Relaxed structures: Fm-3m LiCl(100) on F-43m BeS(110)

4 cells of LiCl(100) on 3 of BeS(110), with [001] along [001]; the film is strained by +1.5% and −4.3% in the plane and +1.3% along its normal. The learned potential PET-MAD placed the film on the substrate, for up to three pairs of terminations. DFT then relaxed up to 6 Å on each side of the interface, with the rest of the substrate held and the rest of the film rigid, and the same atoms of each slab alone.

The interface (33 Be, 32 Cl, 32 Li and 33 S atoms), relaxed in r2SCAN+rVV10:
130
Lattice="0 4.8647 0 -10.3196 0 0 0 0 51.84" pbc="T T F"
S -8.602 3.59 6.652
S -5.162 3.59 6.652
S -1.722 3.59 6.652
Be -6.882 4.526 7.143
Be -3.442 4.526 7.143
Be -0.002 4.526 7.143
Be -8.598 2.434 8.402
Be -5.158 2.434 8.402
Be -1.718 2.434 8.402
S -10.318 1.22 8.46
S -6.878 1.22 8.46
S -3.438 1.22 8.46
S -8.599 3.641 10.158
S -5.159 3.641 10.158
S -1.72 3.641 10.158
Be -6.879 4.861 10.188
Be -3.439 4.861 10.188
Be 0.001 4.861 10.188
S -6.88 1.216 11.881
S -3.44 1.216 11.881
S 0 1.216 11.881
Be -8.6 2.432 11.881
Be -5.16 2.432 11.881
Be -1.72 2.432 11.881
Be -6.88 0 13.601
Be -3.44 0 13.601
Be 0 0 13.601
S -8.6 3.648 13.601
S -5.16 3.648 13.601
S -1.72 3.648 13.601
S -6.88 1.216 15.321
S -3.44 1.216 15.321
S 0 1.216 15.321
Be -8.6 2.432 15.321
Be -5.16 2.432 15.321
Be -1.72 2.432 15.321
Be -6.88 0 17.041
Be -3.44 0 17.041
Be 0 0 17.041
S -8.6 3.648 17.041
S -5.16 3.648 17.041
S -1.72 3.648 17.041
S -6.88 1.216 18.761
S -3.44 1.216 18.761
S 0 1.216 18.761
Be -8.6 2.432 18.761
Be -5.16 2.432 18.761
Be -1.72 2.432 18.761
Be -6.876 0.001 20.483
S -8.599 3.645 20.475
S -5.158 3.647 20.469
S -1.719 3.637 20.495
Be -3.44 4.861 20.457
Be 0 4.857 20.457
S -10.315 1.22 22.195
S -6.873 1.224 22.208
S -3.443 1.226 22.19
Be -8.565 2.435 22.213
Be -1.722 2.42 22.249
Be -5.184 2.456 22.22
Be -3.446 4.548 23.515
Be -0.008 4.543 23.52
Be -6.861 4.803 23.849
S -8.588 3.616 23.919
S -5.162 3.609 23.936
S -1.725 3.596 24.017
Cl -6.932 0.808 25.865
Li -7.438 3.177 26.144
Li -2.147 3.222 27.032
Cl -2.067 0.796 27.062
Li -4.602 0.788 27.171
Cl -9.699 3.215 27.175
Cl -4.629 3.217 27.245
Li -10.021 0.788 27.318
Li -4.669 3.219 29.644
Cl -9.739 0.786 29.715
Cl -4.665 0.787 29.727
Li -2.096 0.79 29.685
Li -9.723 3.219 29.655
Cl -7.205 3.217 29.728
Cl -2.016 3.222 29.71
Li -7.184 0.785 29.92
Li -9.781 0.787 32.303
Cl -7.201 0.787 32.303
Li -4.621 0.787 32.303
Cl -2.041 0.787 32.303
Cl -9.781 3.22 32.303
Li -7.201 3.22 32.303
Cl -4.621 3.22 32.303
Li -2.041 3.22 32.303
Cl -9.781 0.787 34.878
Li -7.201 0.787 34.878
Cl -4.621 0.787 34.878
Li -2.041 0.787 34.878
Li -9.781 3.22 34.878
Cl -7.201 3.22 34.878
Li -4.621 3.22 34.878
Cl -2.041 3.22 34.878
Li -9.781 0.787 37.453
Cl -7.201 0.787 37.453
Li -4.621 0.787 37.453
Cl -2.041 0.787 37.453
Cl -9.781 3.22 37.453
Li -7.201 3.22 37.453
Cl -4.621 3.22 37.453
Li -2.041 3.22 37.453
Cl -9.781 0.787 40.028
Li -7.201 0.787 40.028
Cl -4.621 0.787 40.028
Li -2.041 0.787 40.028
Li -9.781 3.22 40.028
Cl -7.201 3.22 40.028
Li -4.621 3.22 40.028
Cl -2.041 3.22 40.028
Li -9.768 0.79 42.64
Cl -7.202 0.786 42.574
Li -4.608 0.79 42.64
Cl -2.042 0.786 42.574
Cl -9.781 3.219 42.574
Li -7.188 3.222 42.64
Cl -4.622 3.219 42.574
Li -2.028 3.222 42.64
Li -7.197 0.789 45.018
Li -2.037 0.789 45.018
Li -9.777 3.221 45.018
Li -4.617 3.221 45.018
Cl -9.777 0.786 45.205
Cl -4.617 0.786 45.205
Cl -7.197 3.219 45.205
Cl -2.037 3.219 45.205

The strained slab of Fm-3m LiCl(100) alone (32 Cl and 32 Li atoms), relaxed in r2SCAN+rVV10:
64
Lattice="0 4.8647 0 -10.3196 0 0 0 0 32" pbc="T T F"
Cl -7.198 0.793 6.966
Cl -2.038 0.785 6.966
Cl -9.781 3.228 6.966
Cl -4.623 3.223 6.963
Li -9.789 0.795 7.155
Li -4.638 0.791 7.161
Li -7.206 3.226 7.157
Li -2.048 3.22 7.156
Li -7.201 0.793 9.511
Li -2.035 0.791 9.497
Li -9.774 3.224 9.523
Li -4.615 3.225 9.521
Cl -9.782 0.791 9.59
Cl -4.624 0.792 9.591
Cl -7.202 3.224 9.59
Cl -2.042 3.222 9.592
Li -9.783 0.791 12.134
Cl -7.204 0.791 12.134
Li -4.624 0.791 12.134
Cl -2.044 0.791 12.134
Cl -9.783 3.223 12.134
Li -7.204 3.223 12.134
Cl -4.624 3.223 12.134
Li -2.044 3.223 12.134
Cl -9.783 0.791 14.709
Li -7.204 0.791 14.709
Cl -4.624 0.791 14.709
Li -2.044 0.791 14.709
Li -9.783 3.223 14.709
Cl -7.204 3.223 14.709
Li -4.624 3.223 14.709
Cl -2.044 3.223 14.709
Li -9.783 0.791 17.284
Cl -7.204 0.791 17.284
Li -4.624 0.791 17.284
Cl -2.044 0.791 17.284
Cl -9.783 3.223 17.284
Li -7.204 3.223 17.284
Cl -4.624 3.223 17.284
Li -2.044 3.223 17.284
Cl -9.783 0.791 19.859
Li -7.204 0.791 19.859
Cl -4.624 0.791 19.859
Li -2.044 0.791 19.859
Li -9.783 3.223 19.859
Cl -7.204 3.223 19.859
Li -4.624 3.223 19.859
Cl -2.044 3.223 19.859
Cl -7.204 0.79 22.406
Cl -2.044 0.79 22.406
Cl -9.784 3.222 22.406
Cl -4.624 3.222 22.406
Li -9.77 0.793 22.471
Li -4.61 0.793 22.471
Li -7.19 3.226 22.471
Li -2.03 3.226 22.471
Li -7.199 0.792 24.849
Li -2.039 0.792 24.849
Li -9.779 3.224 24.849
Li -4.619 3.224 24.849
Cl -9.779 0.79 25.037
Cl -4.62 0.79 25.037
Cl -7.199 3.222 25.037
Cl -2.039 3.222 25.037
